Relaxed structures from a DFT study of these cases:
- F in place of one Si atom in the top plane of the Si-terminated hexagonal MoSi2(10-11) surface
- F in place of one Si atom 0.6 Å below the Si-terminated hexagonal MoSi2(10-11) surface
- F in place of one Si atom 2.7 Å below the Si-terminated hexagonal MoSi2(10-11) surface
- F in place of one Si atom 4.5 Å below the Si-terminated hexagonal MoSi2(10-11) surface

They can include metastable forms, forms that only their symmetry keeps from distorting, and reference structures, such as a clean host or a free molecule. Many lattices were held, and may come from another functional. Learned potentials proposed many of the starting structures, and made any amorphous part.

A slab (1 F, 18 Mo and 39 Si atoms), relaxed in rev-vdW-DF2 with the first 18 atoms held:
58
Lattice="8.0505 0 0 -2.6412 8.8361 0 0 0 23.8" pbc="T T F"
Si 4.406 2.539 5.5
Si 6.859 3.272 5.518
Si 3.085 6.957 5.5
Si 5.538 7.69 5.518
Si 1.932 0.578 6.096
Si 0.611 4.996 6.096
Mo 4.406 0.114 6.648
Si 6.879 0.835 6.639
Mo 3.085 4.532 6.648
Si 5.559 5.253 6.639
Mo 0.622 2.592 7.217
Mo -0.699 7.01 7.217
Si 3.085 2.107 7.795
Mo 5.548 2.862 7.786
Si 1.764 6.525 7.795
Mo 4.228 7.28 7.786
Si 0.632 0.189 8.338
Si -0.689 4.607 8.338
Si 5.499 0.48 8.893
Si 1.746 4.174 8.874
Si 4.176 4.895 8.899
Si 0.427 8.592 8.869
Si 7.311 2.186 9.505
Si 5.987 6.598 9.498
Si 4.205 2.442 10.047
Mo 1.73 1.717 10.067
Mo 0.406 6.139 10.071
Si 2.876 6.861 10.052
Mo 5.988 4.207 10.606
Mo 4.653 8.628 10.613
Mo 4.179 0.038 11.181
Si 0.402 3.709 11.24
Mo 2.852 4.462 11.192
Si -0.922 8.126 11.202
Si 5.959 1.783 11.748
Si 4.639 6.182 11.738
Si 0.339 1.348 12.325
Si -0.968 5.77 12.329
Si 2.788 2.108 12.381
Si 1.481 6.504 12.412
Si 4.588 3.797 13.016
Si 3.276 8.235 13.015
Mo 7.04 3.321 13.383
Mo 5.733 7.731 13.36
Si 0.134 8.48 13.523
Si 1.45 4.029 13.614
Mo 4.588 1.359 14.019
Mo 3.336 5.776 14.064
Mo 1.44 1.604 14.519
Mo 0.093 6.104 14.636
Si 5.771 5.312 14.699
Si 7.081 0.967 14.811
Si 3.242 3.301 15.182
Si 1.941 7.821 15.172
Si 5.845 2.925 15.705
Si 4.5 7.449 15.712
Si -1.22 8.077 15.744
F 0.452 5.059 16.257

A slab (1 F, 18 Mo and 39 Si atoms), relaxed in rev-vdW-DF2 with the first 18 atoms held:
58
Lattice="8.0505 0 0 -2.6412 8.8361 0 0 0 23.8" pbc="T T F"
Si 4.406 2.539 5.5
Si 6.859 3.272 5.518
Si 3.085 6.957 5.5
Si 5.538 7.69 5.518
Si 1.932 0.578 6.096
Si 0.611 4.996 6.096
Mo 4.406 0.114 6.648
Si 6.879 0.835 6.639
Mo 3.085 4.532 6.648
Si 5.559 5.253 6.639
Mo 0.622 2.592 7.217
Mo -0.699 7.01 7.217
Si 3.085 2.107 7.795
Mo 5.548 2.862 7.786
Si 1.764 6.525 7.795
Mo 4.228 7.28 7.786
Si 0.632 0.189 8.338
Si -0.689 4.607 8.338
Si 5.5 0.482 8.893
Si 1.746 4.174 8.876
Si 4.176 4.892 8.9
Si 0.429 8.594 8.868
Si 7.312 2.189 9.509
Si 5.986 6.598 9.497
Si 4.208 2.441 10.05
Si 2.88 6.865 10.043
Mo 1.732 1.721 10.07
Mo 0.406 6.138 10.068
Mo 5.987 4.202 10.62
Mo 4.657 8.631 10.61
Mo 4.185 0.037 11.178
Mo 2.855 4.469 11.192
Si -0.919 8.126 11.198
Si 0.41 3.709 11.254
Si 4.641 6.188 11.731
Si 5.963 1.792 11.761
Si 0.342 1.344 12.329
Si -0.968 5.767 12.31
Si 2.792 2.117 12.382
Si 1.503 6.495 12.379
Si 4.583 3.809 13.018
Si 3.282 8.232 13.005
Mo -0.989 3.324 13.44
Mo 5.732 7.725 13.358
Si 0.145 8.479 13.5
Si 1.457 4.035 13.652
Mo 4.59 1.356 14.024
Mo 3.31 5.79 14.083
Mo 1.465 1.592 14.508
Mo 0.117 6.132 14.511
Si 7.103 0.9 14.733
Si 5.787 5.376 14.696
Si 1.928 7.8 15.144
Si 3.222 3.289 15.227
Si 5.715 3.02 15.61
Si 4.531 7.498 15.739
Si -1.174 8.047 15.728
F 6.178 2.866 17.162

A slab (1 F, 18 Mo and 39 Si atoms), relaxed in rev-vdW-DF2 with the first 18 atoms held:
58
Lattice="8.0505 0 0 -2.6412 8.8361 0 0 0 23.8" pbc="T T F"
Si 4.406 2.539 5.5
Si 6.859 3.272 5.518
Si 3.085 6.957 5.5
Si 5.538 7.69 5.518
Si 1.932 0.578 6.096
Si 0.611 4.996 6.096
Mo 4.406 0.114 6.648
Si 6.879 0.835 6.639
Mo 3.085 4.532 6.648
Si 5.559 5.253 6.639
Mo 0.622 2.592 7.217
Mo -0.699 7.01 7.217
Si 3.085 2.107 7.795
Mo 5.548 2.862 7.786
Si 1.764 6.525 7.795
Mo 4.228 7.28 7.786
Si 0.632 0.189 8.338
Si -0.689 4.607 8.338
Si 5.5 0.487 8.895
Si 1.744 4.171 8.876
Si 4.174 4.891 8.896
Si 0.428 8.596 8.873
Si 7.315 2.194 9.511
Si 5.984 6.592 9.495
Si 2.88 6.858 10.047
Mo 1.726 1.713 10.073
Si 4.198 2.44 10.057
Mo 0.407 6.136 10.071
Mo 5.98 4.204 10.611
Mo 4.652 8.62 10.607
Mo 4.182 0.053 11.198
Mo 2.867 4.452 11.179
Si -0.927 8.12 11.191
Si 0.425 3.718 11.261
Si 5.961 1.786 11.733
Si 4.634 6.188 11.733
Si 0.345 1.349 12.308
Si -0.989 5.748 12.326
Si 2.81 2.115 12.415
Si 1.465 6.485 12.371
Si 3.255 8.237 13.004
Si 4.553 3.807 13.112
Mo 7.064 3.296 13.365
Mo 5.727 7.744 13.359
Si 0.128 8.423 13.484
Si 1.58 4.008 13.697
Mo 3.277 5.875 14.001
Mo 4.59 1.343 14.138
Mo 0.082 6.037 14.544
Mo 1.403 1.598 14.569
Si 7.071 0.922 14.714
Si 5.7 5.338 14.788
Si 1.883 7.733 15.156
F 3.165 1.974 15.671
Si 5.855 3.101 15.726
Si 0.158 3.579 15.724
Si 4.486 7.474 15.711
Si -1.201 7.993 15.728

A slab (1 F, 18 Mo and 39 Si atoms), relaxed in rev-vdW-DF2 with the first 18 atoms held:
58
Lattice="8.0505 0 0 -2.6412 8.8361 0 0 0 23.8" pbc="T T F"
Si 4.406 2.539 5.5
Si 6.859 3.272 5.518
Si 3.085 6.957 5.5
Si 5.538 7.69 5.518
Si 1.932 0.578 6.096
Si 0.611 4.996 6.096
Mo 4.406 0.114 6.648
Si 6.879 0.835 6.639
Mo 3.085 4.532 6.648
Si 5.559 5.253 6.639
Mo 0.622 2.592 7.217
Mo -0.699 7.01 7.217
Si 3.085 2.107 7.795
Mo 5.548 2.862 7.786
Si 1.764 6.525 7.795
Mo 4.228 7.28 7.786
Si 0.632 0.189 8.338
Si -0.689 4.607 8.338
Si 5.495 0.479 8.893
Si 1.749 4.173 8.877
Si 4.179 4.894 8.893
Si 0.427 8.593 8.87
Si 7.305 2.179 9.5
Si 5.986 6.6 9.502
Si 2.883 6.858 10.048
Mo 1.73 1.724 10.075
Si 4.207 2.445 10.051
Mo 0.409 6.133 10.073
Mo 5.979 4.208 10.612
Mo 4.657 8.627 10.606
Mo 4.183 0.04 11.173
Si 0.378 3.703 11.22
Mo 2.865 4.462 11.198
Si -0.921 8.123 11.21
Si 5.957 1.789 11.743
Si 4.644 6.183 11.745
Si 0.329 1.346 12.33
Si -0.97 5.763 12.329
Si 2.797 2.095 12.382
Si 1.485 6.531 12.382
Si 3.289 8.242 13.004
Si 4.613 3.793 13.101
Mo -0.973 3.325 13.399
Mo -2.313 7.734 13.359
Si 1.54 4.078 13.458
Si 0.135 8.488 13.524
Mo 4.573 1.336 13.989
Mo 3.328 5.826 14.055
Mo 1.396 1.661 14.54
Si 5.762 5.391 14.647
Mo 0.108 6.08 14.569
Si 7.018 1.009 14.766
Si 1.896 7.803 15.142
Si 3.296 3.247 15.259
Si 0.521 3.758 15.635
Si 4.522 7.522 15.698
Si -1.191 8.086 15.75
F 3.735 3.556 16.808

A slab (1 F, 18 Mo and 39 Si atoms), relaxed in rev-vdW-DF2 with the first 18 atoms held:
58
Lattice="8.0505 0 0 -2.6412 8.8361 0 0 0 23.8" pbc="T T F"
Si 4.406 2.539 5.5
Si 6.859 3.272 5.518
Si 3.085 6.957 5.5
Si 5.538 7.69 5.518
Si 1.932 0.578 6.096
Si 0.611 4.996 6.096
Mo 4.406 0.114 6.648
Si 6.879 0.835 6.639
Mo 3.085 4.532 6.648
Si 5.559 5.253 6.639
Mo 0.622 2.592 7.217
Mo -0.699 7.01 7.217
Si 3.085 2.107 7.795
Mo 5.548 2.862 7.786
Si 1.764 6.525 7.795
Mo 4.228 7.28 7.786
Si 0.632 0.189 8.338
Si -0.689 4.607 8.338
Si 5.495 0.478 8.891
Si 1.747 4.176 8.873
Si 4.169 4.902 8.91
Si 0.424 8.596 8.862
Si 7.296 2.188 9.517
Si 5.973 6.581 9.516
Si 4.221 2.424 10.048
Mo 1.73 1.737 10.061
Mo 0.403 6.125 10.072
Si 2.871 6.887 10.073
Mo 5.962 4.2 10.629
Mo 4.695 8.636 10.56
Mo 4.116 0.028 11.138
Si 0.382 3.708 11.22
Mo 2.846 4.464 11.193
Si -0.938 8.099 11.2
Si 5.961 1.665 11.768
Si 4.542 6.295 11.815
Si 0.355 1.331 12.319
Si -0.965 5.793 12.313
Si 2.805 2.092 12.365
Si 1.609 6.621 12.443
Si 4.594 3.794 12.939
Mo 7.058 3.311 13.399
Mo -2.286 7.738 13.396
Si 1.484 4.081 13.511
Si 0.179 8.469 13.46
F 6.563 0.06 14.035
Mo 4.611 1.352 14
Mo 3.314 5.718 14.137
Mo 1.483 1.66 14.543
Mo 0.052 6.068 14.566
Si 5.782 5.154 14.67
Si 3.301 3.306 15.143
Si 1.845 7.692 15.101
Si 7.205 1.392 15.169
Si -1.16 8.144 15.694
Si 0.228 3.69 15.758
Si 4.789 6.987 15.833
Si 5.764 3.025 15.899

A slab (1 F, 18 Mo and 39 Si atoms), relaxed in rev-vdW-DF2 with the first 18 atoms held:
58
Lattice="8.0505 0 0 -2.6412 8.8361 0 0 0 23.8" pbc="T T F"
Si 4.406 2.539 5.5
Si 6.859 3.272 5.518
Si 3.085 6.957 5.5
Si 5.538 7.69 5.518
Si 1.932 0.578 6.096
Si 0.611 4.996 6.096
Mo 4.406 0.114 6.648
Si 6.879 0.835 6.639
Mo 3.085 4.532 6.648
Si 5.559 5.253 6.639
Mo 0.622 2.592 7.217
Mo -0.699 7.01 7.217
Si 3.085 2.107 7.795
Mo 5.548 2.862 7.786
Si 1.764 6.525 7.795
Mo 4.228 7.28 7.786
Si 0.632 0.189 8.338
Si -0.689 4.607 8.338
Si 5.502 0.476 8.896
Si 1.743 4.176 8.859
Si 4.166 4.898 8.898
Si 0.424 8.598 8.865
Si 7.291 2.183 9.527
Si 5.98 6.587 9.502
Mo 1.727 1.731 10.073
Si 4.228 2.424 10.054
Mo 0.399 6.132 10.069
Si 2.869 6.895 10.062
Mo 5.962 4.213 10.62
Mo 4.698 8.626 10.587
Mo 4.116 0.04 11.149
Mo 2.831 4.463 11.144
Si 0.383 3.692 11.215
Si -0.948 8.099 11.227
Si 4.608 6.258 11.73
Si 5.965 1.62 11.837
Si -0.922 5.788 12.32
Si 0.316 1.304 12.366
Si 2.772 2.115 12.373
Si 1.57 6.597 12.37
Si 4.569 3.808 12.889
Mo 7.04 3.352 13.373
Si 0.226 8.518 13.421
Si 1.489 4.159 13.507
Mo -2.229 7.647 13.5
Mo 3.362 5.802 13.949
Mo 4.616 1.464 14.083
F 3.79 7.929 14.174
Mo 1.406 1.743 14.557
Si 5.791 5.238 14.589
Mo 0.135 6.16 14.612
Si 7.033 1.389 15.028
Si 3.288 3.429 15.083
Si 1.56 8.073 15.375
Si 0.142 3.699 15.73
Si -0.941 8.391 15.722
Si 5.69 3.176 15.878
Si 5.825 6.664 16.396

A slab (1 F, 18 Mo and 39 Si atoms), relaxed in rev-vdW-DF2 with the first 18 atoms held:
58
Lattice="8.0505 0 0 -2.6412 8.8361 0 0 0 23.8" pbc="T T F"
Si 4.406 2.539 5.5
Si 6.859 3.272 5.518
Si 3.085 6.957 5.5
Si 5.538 7.69 5.518
Si 1.932 0.578 6.096
Si 0.611 4.996 6.096
Mo 4.406 0.114 6.648
Si 6.879 0.835 6.639
Mo 3.085 4.532 6.648
Si 5.559 5.253 6.639
Mo 0.622 2.592 7.217
Mo -0.699 7.01 7.217
Si 3.085 2.107 7.795
Mo 5.548 2.862 7.786
Si 1.764 6.525 7.795
Mo 4.228 7.28 7.786
Si 0.632 0.189 8.338
Si -0.689 4.607 8.338
Si 5.534 0.516 8.899
Si 4.12 4.893 8.906
Si 0.442 8.585 8.879
Si 1.66 4.14 8.957
Si 5.976 6.584 9.492
Si -0.675 2.294 9.615
Mo 1.765 1.66 10.034
Si 4.207 2.422 10.027
Mo 0.417 6.214 10.028
Si 2.875 6.869 10.028
Mo 5.88 4.215 10.593
Mo 4.643 8.612 10.609
Mo 4.186 0.052 11.203
Mo 2.828 4.471 11.158
Si -0.926 8.11 11.199
Si 5.999 1.799 11.709
Si 4.622 6.186 11.721
F 0.9 3.907 12.121
Si 0.357 1.326 12.304
Si -0.964 5.738 12.269
Si 2.821 2.037 12.361
Si 1.476 6.535 12.371
Si 4.555 3.809 12.978
Si 3.28 8.232 12.997
Mo 7.006 3.326 13.388
Mo 5.729 7.732 13.363
Si 0.151 8.466 13.525
Si 1.466 4.075 13.911
Mo 4.635 1.367 14.05
Mo 3.289 5.787 14.052
Mo 1.422 1.644 14.537
Mo 0.094 6.072 14.55
Si 5.746 5.359 14.739
Si 7.076 0.894 14.758
Si 3.355 3.288 15.197
Si 1.921 7.776 15.176
Si 5.809 3.039 15.696
Si 4.477 7.473 15.74
Si -1.216 8.02 15.753
Si 0.06 3.582 15.87

A slab (1 F, 18 Mo and 39 Si atoms), relaxed in rev-vdW-DF2 with the first 18 atoms held:
58
Lattice="8.0505 0 0 -2.6412 8.8361 0 0 0 23.8" pbc="T T F"
Si 4.406 2.539 5.5
Si 6.859 3.272 5.518
Si 3.085 6.957 5.5
Si 5.538 7.69 5.518
Si 1.932 0.578 6.096
Si 0.611 4.996 6.096
Mo 4.406 0.114 6.648
Si 6.879 0.835 6.639
Mo 3.085 4.532 6.648
Si 5.559 5.253 6.639
Mo 0.622 2.592 7.217
Mo -0.699 7.01 7.217
Si 3.085 2.107 7.795
Mo 5.548 2.862 7.786
Si 1.764 6.525 7.795
Mo 4.228 7.28 7.786
Si 0.632 0.189 8.338
Si -0.689 4.607 8.338
Si 1.742 4.213 8.846
Si 5.517 0.469 8.893
Si 4.171 4.895 8.896
Si 0.433 8.581 8.884
Si 7.273 2.194 9.488
Si 5.998 6.59 9.499
Si 4.229 2.399 10.042
Mo 0.443 6.205 10.025
Si 2.901 6.866 10.043
Mo 1.764 1.732 10.095
Mo 5.89 4.199 10.585
Mo 4.688 8.623 10.611
Mo 4.216 0.048 11.209
F 0.816 3.456 11.193
Mo 2.83 4.424 11.179
Si -0.892 8.103 11.216
Si 6.031 1.798 11.735
Si 4.655 6.168 11.738
Si -0.899 5.68 12.261
Si 0.35 1.266 12.372
Si 2.861 2.04 12.417
Si 1.514 6.45 12.374
Si 4.606 3.81 12.998
Si 3.301 8.211 13.031
Mo -0.985 3.305 13.415
Mo -2.287 7.704 13.364
Si 0.19 8.442 13.52
Si 1.514 4.056 13.676
Mo 4.657 1.348 14.089
Mo 3.335 5.774 14.105
Mo 1.459 1.623 14.538
Mo 0.143 6.044 14.538
Si 5.805 5.32 14.74
Si 7.11 0.888 14.778
Si 3.306 3.325 15.203
Si 1.935 7.756 15.187
Si 5.868 3.023 15.722
Si 4.553 7.46 15.742
Si -1.147 8.016 15.737
Si 0.163 3.607 15.811
